Relaxed structures from a DFT study of Al on Ga's site at the threading edge (a-type) dislocation in GaN (P63mc)

They can include metastable forms and reference structures, such as a clean host or a free molecule. Learned potentials proposed many of the starting structures, and made any amorphous part.

Carriers that the clean core traps (340 Ga and 340 N atoms, charge -1, net moment 1 μB), relaxed in r2SCAN:
680
Lattice="27.1075 0 -0.0001 1.6682 27.6389 -0.0003 0 0 10.3674" pbc="T T T"
Ga 19.481 0.19 0.001
Ga 22.839 0.229 0
Ga 16.12 0.283 0.001
Ga 26.236 0.379 0
Ga 12.719 0.481 0.001
Ga 2.538 0.554 0
Ga 5.941 0.697 0
Ga 9.314 0.67 0
Ga 7.634 3.46 0
Ga 19.621 11.162 -0.001
Ga 13.751 17.235 0
Ga 4.518 17.374 -0.001
Ga 7.613 17.426 -0.001
Ga 10.704 17.378 0
Ga 15.438 19.964 0
Ga 2.875 20.086 -0.001
Ga 12.34 20.104 0.001
Ga 6.03 20.169 0
Ga 9.194 20.175 0
Ga 21.126 22.315 0.039
Ga 24.724 22.526 -0.001
Ga 17.56 22.562 0.001
Ga 7.614 22.909 -0.001
Ga 10.891 22.88 -0.001
Ga 19.436 25.129 0.005
Ga 22.845 25.103 0.005
Ga 16.01 25.344 0.002
Ga 26.278 25.28 0.001
Ga 2.575 25.458 0
Ga 12.622 25.533 0
Ga 5.945 25.59 -0.001
Ga 9.281 25.62 0
Ga 21.164 19.218 0.112
N 18.026 8.427 1.947
N 21.158 8.382 1.947
N 24.295 8.432 1.946
N 14.932 8.564 1.946
N 27.4 8.575 1.944
N 3.313 8.801 1.934
N 11.916 8.78 1.937
N 6.134 9.193 1.885
N 9.094 9.172 1.889
N 19.625 11.175 1.939
N 22.693 11.174 1.938
N 16.586 11.307 1.94
N 25.738 11.305 1.938
N 1.624 11.537 1.937
N 13.597 11.53 1.939
N 4.561 11.829 1.922
N 10.665 11.816 1.924
N 7.617 11.941 1.918
N 21.158 13.919 1.926
N 18.143 14.032 1.931
N 24.177 14.021 1.929
N 15.175 14.287 1.939
N 27.149 14.281 1.937
N 3.021 14.524 1.934
N 12.2 14.522 1.936
N 6.071 14.66 1.933
N 9.157 14.659 1.933
N 19.674 16.715 1.913
N 22.645 16.697 1.91
N 16.75 17.038 1.936
N 25.569 17.019 1.933
N 1.457 17.244 1.938
N 13.758 17.254 1.941
N 4.514 17.385 1.94
N 7.613 17.434 1.941
N 10.708 17.39 1.941
N 21.166 19.479 1.915
N 18.416 19.776 1.929
N 23.901 19.752 1.925
N 26.894 19.949 1.937
N 15.419 19.975 1.94
N 2.883 20.087 1.944
N 12.332 20.107 1.946
N 6.032 20.166 1.947
N 9.192 20.174 1.947
N 19.482 0.169 1.968
N 22.837 0.203 1.966
N 16.124 0.256 1.968
N 26.235 0.345 1.963
N 12.722 0.449 1.967
N 2.536 0.519 1.964
N 9.315 0.646 1.971
N 5.94 0.672 1.97
N 17.841 2.917 1.962
N 21.154 2.889 1.961
N 24.482 2.948 1.961
N 14.501 3.033 1.964
N 0.748 3.085 1.961
N 11.099 3.234 1.969
N 4.165 3.272 1.967
N 7.635 3.448 1.982
N 19.529 5.625 1.956
N 22.786 5.632 1.956
N 16.268 5.697 1.958
N 26.064 5.717 1.957
N 12.97 5.849 1.962
N 2.278 5.878 1.959
N 9.573 6.122 1.972
N 5.688 6.152 1.969
N 21.131 22.313 2.002
N 17.557 22.54 1.967
N 24.729 22.502 1.964
N 14.183 22.747 1.959
N 28.121 22.698 1.956
N 4.33 22.833 1.955
N 7.613 22.893 1.956
N 10.887 22.865 1.957
N 19.438 25.108 1.976
N 22.846 25.082 1.976
N 26.279 25.248 1.965
N 16.011 25.314 1.967
N 2.575 25.426 1.961
N 12.623 25.509 1.965
N 5.943 25.564 1.962
N 9.28 25.598 1.964
Ga 19.491 2.018 2.592
Ga 22.827 2.049 2.591
Ga 16.149 2.106 2.592
Ga 26.197 2.182 2.592
Ga 12.761 2.296 2.594
Ga 2.494 2.359 2.594
Ga 5.926 2.534 2.597
Ga 9.335 2.509 2.598
Ga 21.157 4.73 2.591
Ga 17.88 4.759 2.591
Ga 24.444 4.787 2.59
Ga 0.658 4.919 2.59
Ga 14.582 4.874 2.591
Ga 4.05 5.112 2.592
Ga 11.209 5.076 2.594
Ga 7.646 5.319 2.632
Ga 16.431 7.535 2.593
Ga 19.577 7.464 2.592
Ga 22.742 7.47 2.592
Ga 25.897 7.553 2.591
Ga 1.898 7.699 2.591
Ga 13.333 7.676 2.593
Ga 4.907 7.911 2.588
Ga 10.322 7.888 2.591
Ga 21.159 10.213 2.591
Ga 18.068 10.261 2.592
Ga 24.253 10.265 2.591
Ga 15.02 10.404 2.592
Ga 27.308 10.413 2.59
Ga 3.196 10.639 2.586
Ga 12.03 10.622 2.587
Ga 6.115 10.978 2.585
Ga 9.111 10.964 2.586
Ga 19.622 12.997 2.588
Ga 22.694 12.995 2.587
Ga 16.589 13.14 2.589
Ga 25.734 13.136 2.588
Ga 1.607 13.38 2.586
Ga 13.613 13.376 2.587
Ga 4.58 13.639 2.589
Ga 10.644 13.63 2.59
Ga 7.614 13.74 2.589
Ga 21.155 15.724 2.581
Ga 24.191 15.839 2.582
Ga 18.127 15.853 2.583
Ga 15.186 16.134 2.587
Ga 27.136 16.125 2.585
Ga 3.023 16.351 2.589
Ga 12.197 16.352 2.59
Ga 6.075 16.478 2.59
Ga 9.151 16.478 2.591
Ga 19.712 18.525 2.565
Ga 22.607 18.502 2.562
Ga 16.851 18.886 2.587
Ga 25.464 18.862 2.585
Ga 1.374 19.079 2.588
Ga 13.838 19.092 2.59
Ga 4.476 19.214 2.589
Ga 10.745 19.22 2.59
Ga 7.613 19.262 2.59
Ga 19.211 21.495 2.577
Ga 23.071 21.459 2.575
Ga 26.496 21.75 2.578
Ga 15.799 21.783 2.581
Ga 2.71 21.911 2.584
Ga 12.5 21.935 2.586
Ga 5.986 21.997 2.587
Ga 9.241 22.006 2.588
Ga 21.137 24.178 2.591
Ga 24.605 24.331 2.588
Ga 17.675 24.373 2.589
Ga 28.024 24.524 2.588
Ga 14.272 24.582 2.589
Ga 4.288 24.667 2.589
Ga 7.617 24.731 2.59
Ga 10.931 24.703 2.59
Ga 22.831 26.942 2.592
Ga 19.457 26.969 2.592
Ga 26.234 27.085 2.591
Ga 16.053 27.158 2.592
Ga 2.535 27.26 2.592
Ga 5.933 27.409 2.592
Ga 9.29 27.448 2.592
Ga 12.651 27.356 2.592
Ga 7.608 8.432 2.707
N 21.158 4.746 4.549
N 17.884 4.774 4.549
N 24.442 4.806 4.548
N 0.651 4.942 4.548
N 16.439 7.532 4.538
N 19.58 7.465 4.539
N 22.74 7.473 4.539
N 25.889 7.552 4.536
N 1.878 7.69 4.53
N 13.352 7.664 4.533
N 4.871 7.887 4.518
N 10.355 7.863 4.522
N 7.606 8.16 4.507
N 18.063 10.249 4.533
N 21.159 10.205 4.533
N 24.257 10.254 4.532
N 15.013 10.384 4.533
N 27.315 10.395 4.531
N 3.203 10.62 4.526
N 12.021 10.601 4.529
N 6.127 10.942 4.503
N 9.098 10.925 4.505
N 19.614 12.98 4.525
N 22.7 12.979 4.524
N 16.572 13.117 4.528
N 25.751 13.115 4.526
N 1.623 13.357 4.529
N 13.597 13.351 4.531
N 4.594 13.618 4.522
N 10.629 13.607 4.523
N 7.614 13.72 4.518
N 21.154 15.698 4.509
N 18.107 15.823 4.515
N 24.21 15.81 4.513
N 15.174 16.108 4.531
N 27.148 16.101 4.528
N 3.034 16.333 4.53
N 12.186 16.332 4.532
N 6.079 16.465 4.53
N 9.146 16.464 4.53
N 22.637 18.446 4.476
N 19.678 18.467 4.48
N 25.46 18.837 4.524
N 16.854 18.859 4.528
N 1.373 19.064 4.535
N 13.839 19.075 4.538
N 4.477 19.207 4.538
N 10.745 19.212 4.539
N 7.614 19.257 4.539
N 2.709 21.922 4.548
N 12.502 21.942 4.55
N 5.986 22.007 4.547
N 9.242 22.014 4.548
N 19.491 2.041 4.556
N 16.148 2.131 4.557
N 22.829 2.075 4.554
N 26.198 2.214 4.553
N 12.76 2.326 4.559
N 2.493 2.392 4.557
N 9.333 2.531 4.569
N 5.926 2.557 4.568
N 14.587 4.892 4.551
N 4.044 5.137 4.557
N 11.213 5.1 4.559
N 7.64 5.326 4.594
N 19.196 21.517 4.562
N 23.087 21.487 4.56
N 15.8 21.79 4.553
N 26.496 21.761 4.55
N 21.137 24.192 4.574
N 17.672 24.406 4.56
N 24.607 24.367 4.558
N 14.27 24.606 4.555
N 28.025 24.555 4.553
N 4.29 24.692 4.552
N 10.93 24.722 4.554
N 7.618 24.75 4.553
N 19.456 26.994 4.563
N 22.832 26.967 4.562
N 26.237 27.121 4.556
N 16.049 27.19 4.559
N 2.538 27.295 4.555
N 5.935 27.437 4.558
N 12.647 27.383 4.56
N 9.289 27.47 4.559
Ga 19.481 0.191 5.184
Ga 22.839 0.229 5.184
Ga 16.12 0.283 5.184
Ga 26.236 0.379 5.184
Ga 12.719 0.481 5.184
Ga 2.538 0.554 5.184
Ga 5.941 0.697 5.184
Ga 9.314 0.67 5.184
Ga 17.841 2.936 5.182
Ga 21.155 2.908 5.182
Ga 24.484 2.972 5.181
Ga 0.748 3.115 5.181
Ga 14.499 3.057 5.181
Ga 4.167 3.308 5.181
Ga 11.096 3.266 5.181
Ga 7.634 3.46 5.184
Ga 19.53 5.633 5.18
Ga 22.786 5.642 5.179
Ga 16.271 5.704 5.178
Ga 26.062 5.728 5.177
Ga 2.276 5.889 5.171
Ga 12.972 5.856 5.173
Ga 9.56 6.144 5.17
Ga 5.701 6.18 5.168
Ga 18.026 8.419 5.182
Ga 21.158 8.377 5.182
Ga 24.295 8.425 5.181
Ga 14.934 8.547 5.182
Ga 27.398 8.56 5.18
Ga 3.308 8.777 5.178
Ga 11.92 8.754 5.18
Ga 6.164 9.137 5.156
Ga 9.06 9.115 5.158
Ga 19.621 11.162 5.183
Ga 22.697 11.161 5.182
Ga 16.575 11.288 5.182
Ga 25.749 11.288 5.181
Ga 1.635 11.515 5.178
Ga 13.586 11.505 5.179
Ga 4.58 11.801 5.174
Ga 10.645 11.786 5.176
Ga 7.616 11.916 5.173
Ga 21.158 13.9 5.18
Ga 18.128 14.01 5.181
Ga 24.192 14 5.18
Ga 15.159 14.264 5.179
Ga 27.165 14.259 5.178
Ga 3.037 14.503 5.18
Ga 12.183 14.499 5.181
Ga 6.078 14.644 5.18
Ga 9.15 14.642 5.18
Ga 19.661 16.677 5.178
Ga 22.657 16.662 5.176
Ga 16.742 17.017 5.179
Ga 25.576 17 5.177
Ga 1.463 17.227 5.182
Ga 13.751 17.235 5.183
Ga 4.518 17.374 5.183
Ga 7.613 17.426 5.183
Ga 10.704 17.378 5.184
Ga 23.866 19.728 5.179
Ga 18.449 19.751 5.182
Ga 26.874 19.94 5.182
Ga 15.438 19.964 5.184
Ga 2.875 20.086 5.183
Ga 12.34 20.104 5.184
Ga 6.03 20.169 5.183
Ga 9.194 20.175 5.184
Ga 21.126 22.319 5.223
Ga 24.723 22.527 5.183
Ga 17.561 22.562 5.185
Ga 28.115 22.72 5.181
Ga 14.189 22.765 5.182
Ga 4.328 22.852 5.182
Ga 7.614 22.909 5.182
Ga 10.891 22.88 5.183
Ga 19.436 25.13 5.189
Ga 22.845 25.104 5.189
Ga 16.01 25.343 5.186
Ga 26.278 25.28 5.185
Ga 2.575 25.458 5.184
Ga 12.622 25.533 5.184
Ga 5.945 25.59 5.183
Ga 9.281 25.62 5.184
Ga 21.164 19.211 5.297
N 22.837 0.203 7.15
N 26.235 0.345 7.147
N 2.536 0.519 7.148
N 17.841 2.917 7.146
N 21.154 2.889 7.145
N 24.482 2.948 7.145
N 14.501 3.033 7.148
N 0.748 3.085 7.145
N 19.529 5.625 7.14
N 22.786 5.632 7.139
N 16.268 5.697 7.142
N 26.064 5.717 7.14
N 12.97 5.849 7.146
N 2.278 5.878 7.143
N 18.026 8.427 7.131
N 21.158 8.382 7.131
N 24.295 8.432 7.13
N 14.932 8.564 7.13
N 27.4 8.575 7.128
N 3.313 8.801 7.118
N 11.916 8.78 7.121
N 6.134 9.193 7.069
N 9.094 9.172 7.073
N 19.625 11.175 7.122
N 22.693 11.174 7.122
N 16.586 11.307 7.124
N 25.738 11.305 7.122
N 1.624 11.537 7.12
N 13.597 11.53 7.123
N 4.561 11.829 7.105
N 10.665 11.816 7.108
N 7.617 11.941 7.101
N 21.158 13.919 7.11
N 18.143 14.032 7.115
N 24.177 14.021 7.113
N 15.175 14.287 7.123
N 27.149 14.281 7.12
N 3.021 14.524 7.118
N 12.2 14.522 7.12
N 6.071 14.66 7.116
N 9.157 14.659 7.117
N 19.674 16.715 7.097
N 22.645 16.697 7.094
N 16.75 17.038 7.12
N 25.569 17.019 7.117
N 1.457 17.244 7.122
N 13.758 17.254 7.124
N 4.514 17.385 7.124
N 7.613 17.434 7.125
N 10.708 17.39 7.125
N 21.166 19.479 7.097
N 18.416 19.776 7.112
N 23.901 19.752 7.108
N 26.894 19.949 7.121
N 15.419 19.975 7.124
N 2.883 20.087 7.127
N 12.332 20.107 7.13
N 6.032 20.166 7.13
N 9.192 20.174 7.131
N 17.557 22.54 7.15
N 24.73 22.503 7.147
N 14.183 22.747 7.142
N 28.122 22.698 7.139
N 4.33 22.833 7.139
N 7.613 22.893 7.14
N 10.887 22.865 7.141
N 26.279 25.248 7.149
N 2.575 25.426 7.145
N 12.623 25.509 7.148
N 5.943 25.564 7.146
N 9.28 25.598 7.148
N 19.482 0.169 7.151
N 16.124 0.256 7.152
N 12.722 0.449 7.151
N 9.315 0.646 7.155
N 5.94 0.672 7.154
N 11.099 3.234 7.152
N 4.165 3.272 7.151
N 7.635 3.448 7.166
N 9.573 6.122 7.156
N 5.688 6.152 7.153
N 21.132 22.313 7.185
N 19.438 25.108 7.16
N 22.846 25.082 7.159
N 16.011 25.314 7.151
Ga 19.712 18.525 7.75
Ga 22.607 18.503 7.747
Ga 19.491 2.018 7.776
Ga 22.827 2.049 7.775
Ga 16.149 2.105 7.776
Ga 26.197 2.182 7.776
Ga 12.761 2.296 7.778
Ga 2.494 2.359 7.778
Ga 5.926 2.534 7.781
Ga 9.335 2.509 7.782
Ga 21.157 4.73 7.775
Ga 17.88 4.759 7.775
Ga 24.444 4.787 7.774
Ga 0.658 4.919 7.773
Ga 14.582 4.874 7.774
Ga 4.05 5.112 7.776
Ga 11.209 5.076 7.778
Ga 7.646 5.319 7.816
Ga 16.431 7.535 7.777
Ga 19.577 7.464 7.776
Ga 22.742 7.47 7.775
Ga 25.897 7.553 7.775
Ga 1.898 7.699 7.775
Ga 13.333 7.676 7.776
Ga 4.907 7.911 7.772
Ga 10.322 7.888 7.775
Ga 21.159 10.213 7.775
Ga 18.068 10.261 7.776
Ga 24.253 10.265 7.775
Ga 15.02 10.404 7.775
Ga 27.308 10.413 7.774
Ga 3.196 10.639 7.769
Ga 12.03 10.622 7.771
Ga 6.115 10.978 7.769
Ga 9.111 10.964 7.77
Ga 19.622 12.997 7.772
Ga 22.694 12.996 7.771
Ga 16.589 13.14 7.773
Ga 25.734 13.136 7.771
Ga 1.607 13.38 7.77
Ga 13.613 13.375 7.771
Ga 4.58 13.639 7.772
Ga 10.644 13.63 7.773
Ga 7.614 13.74 7.772
Ga 21.155 15.724 7.764
Ga 24.191 15.839 7.766
Ga 18.127 15.853 7.767
Ga 15.186 16.133 7.771
Ga 27.136 16.125 7.769
Ga 3.023 16.351 7.773
Ga 12.197 16.352 7.774
Ga 6.075 16.478 7.774
Ga 9.151 16.478 7.774
Ga 16.851 18.885 7.771
Ga 25.464 18.862 7.768
Ga 1.374 19.079 7.772
Ga 13.838 19.092 7.774
Ga 4.476 19.214 7.773
Ga 10.745 19.22 7.774
Ga 7.613 19.262 7.773
Ga 19.209 21.495 7.761
Ga 23.073 21.459 7.759
Ga 26.496 21.75 7.762
Ga 15.799 21.783 7.764
Ga 2.71 21.911 7.768
Ga 12.5 21.935 7.77
Ga 5.986 21.997 7.771
Ga 9.241 22.006 7.772
Ga 21.138 24.178 7.776
Ga 24.605 24.331 7.772
Ga 17.675 24.373 7.773
Ga 28.024 24.524 7.772
Ga 14.272 24.582 7.773
Ga 4.288 24.667 7.772
Ga 7.617 24.731 7.774
Ga 10.931 24.703 7.774
Ga 22.831 26.942 7.775
Ga 19.457 26.969 7.776
Ga 26.234 27.085 7.775
Ga 16.053 27.158 7.776
Ga 2.535 27.26 7.775
Ga 5.933 27.409 7.775
Ga 9.29 27.448 7.776
Ga 12.651 27.356 7.776
Ga 7.608 8.432 7.891
N 19.491 2.041 9.74
N 16.148 2.131 9.74
N 22.829 2.075 9.738
N 26.198 2.214 9.737
N 12.76 2.326 9.743
N 2.493 2.392 9.741
N 21.158 4.746 9.732
N 17.884 4.774 9.733
N 24.442 4.806 9.731
N 0.651 4.942 9.732
N 14.587 4.892 9.735
N 4.044 5.137 9.74
N 11.213 5.1 9.743
N 16.439 7.532 9.722
N 19.58 7.465 9.723
N 22.74 7.473 9.722
N 25.889 7.552 9.72
N 1.878 7.69 9.713
N 13.352 7.664 9.717
N 4.871 7.887 9.702
N 10.355 7.863 9.705
N 7.606 8.16 9.691
N 18.063 10.249 9.717
N 21.159 10.205 9.717
N 24.257 10.254 9.716
N 15.013 10.384 9.716
N 27.315 10.395 9.714
N 3.203 10.62 9.71
N 12.021 10.601 9.712
N 6.127 10.942 9.687
N 9.098 10.925 9.689
N 19.615 12.98 9.709
N 22.7 12.979 9.708
N 16.572 13.117 9.711
N 25.751 13.115 9.709
N 1.623 13.357 9.712
N 13.597 13.351 9.715
N 4.594 13.618 9.705
N 10.629 13.607 9.707
N 7.614 13.72 9.702
N 21.154 15.698 9.693
N 18.107 15.823 9.699
N 24.21 15.81 9.697
N 15.174 16.108 9.714
N 27.148 16.101 9.712
N 3.034 16.333 9.714
N 12.186 16.332 9.716
N 6.079 16.465 9.713
N 9.146 16.464 9.714
N 22.636 18.447 9.661
N 19.678 18.468 9.664
N 25.46 18.837 9.708
N 16.854 18.859 9.712
N 1.373 19.064 9.719
N 13.839 19.075 9.721
N 4.477 19.207 9.721
N 10.745 19.212 9.723
N 7.614 19.257 9.722
N 19.192 21.518 9.746
N 23.092 21.487 9.743
N 15.798 21.79 9.737
N 26.497 21.761 9.734
N 2.709 21.922 9.732
N 12.502 21.942 9.733
N 5.986 22.007 9.731
N 9.242 22.014 9.732
N 17.671 24.406 9.744
N 24.608 24.367 9.742
N 14.27 24.606 9.739
N 28.025 24.555 9.736
N 4.29 24.692 9.736
N 10.93 24.722 9.737
N 7.618 24.75 9.736
N 19.456 26.993 9.746
N 22.831 26.967 9.746
N 26.237 27.121 9.739
N 16.048 27.19 9.743
N 2.538 27.295 9.739
N 5.935 27.437 9.742
N 12.647 27.383 9.743
N 9.289 27.47 9.743
N 9.333 2.531 9.752
N 5.926 2.557 9.752
N 7.64 5.326 9.777
N 21.137 24.19 9.758
Ga 6.164 9.137 10.339
Ga 9.06 9.115 10.342
Ga 17.841 2.935 10.366
Ga 21.154 2.907 10.366
Ga 24.484 2.972 10.365
Ga 0.748 3.115 10.364
Ga 14.499 3.057 10.365
Ga 4.167 3.308 10.364
Ga 11.096 3.266 10.365
Ga 19.53 5.633 10.364
Ga 22.786 5.642 10.363
Ga 16.271 5.704 10.362
Ga 26.062 5.728 10.36
Ga 2.276 5.889 10.355
Ga 12.972 5.856 10.357
Ga 9.56 6.144 10.354
Ga 5.701 6.18 10.352
Ga 18.026 8.419 10.366
Ga 21.158 8.377 10.365
Ga 24.295 8.425 10.365
Ga 14.934 8.547 10.366
Ga 27.398 8.56 10.364
Ga 3.308 8.777 10.361
Ga 11.92 8.754 10.364
Ga 22.697 11.161 10.366
Ga 16.575 11.288 10.366
Ga 25.749 11.288 10.365
Ga 1.635 11.515 10.361
Ga 13.586 11.505 10.363
Ga 4.58 11.801 10.358
Ga 10.645 11.786 10.359
Ga 7.616 11.916 10.357
Ga 21.158 13.9 10.364
Ga 18.128 14.01 10.365
Ga 24.191 14.001 10.364
Ga 15.159 14.263 10.363
Ga 27.165 14.259 10.361
Ga 3.037 14.503 10.363
Ga 12.183 14.499 10.365
Ga 6.078 14.644 10.363
Ga 9.15 14.642 10.364
Ga 19.661 16.678 10.361
Ga 22.656 16.663 10.36
Ga 16.742 17.017 10.362
Ga 25.576 17 10.36
Ga 1.463 17.227 10.365
Ga 23.866 19.729 10.362
Ga 18.448 19.751 10.365
Ga 26.874 19.94 10.365
Ga 28.115 22.72 10.364
Ga 14.189 22.765 10.366
Ga 4.328 22.852 10.365
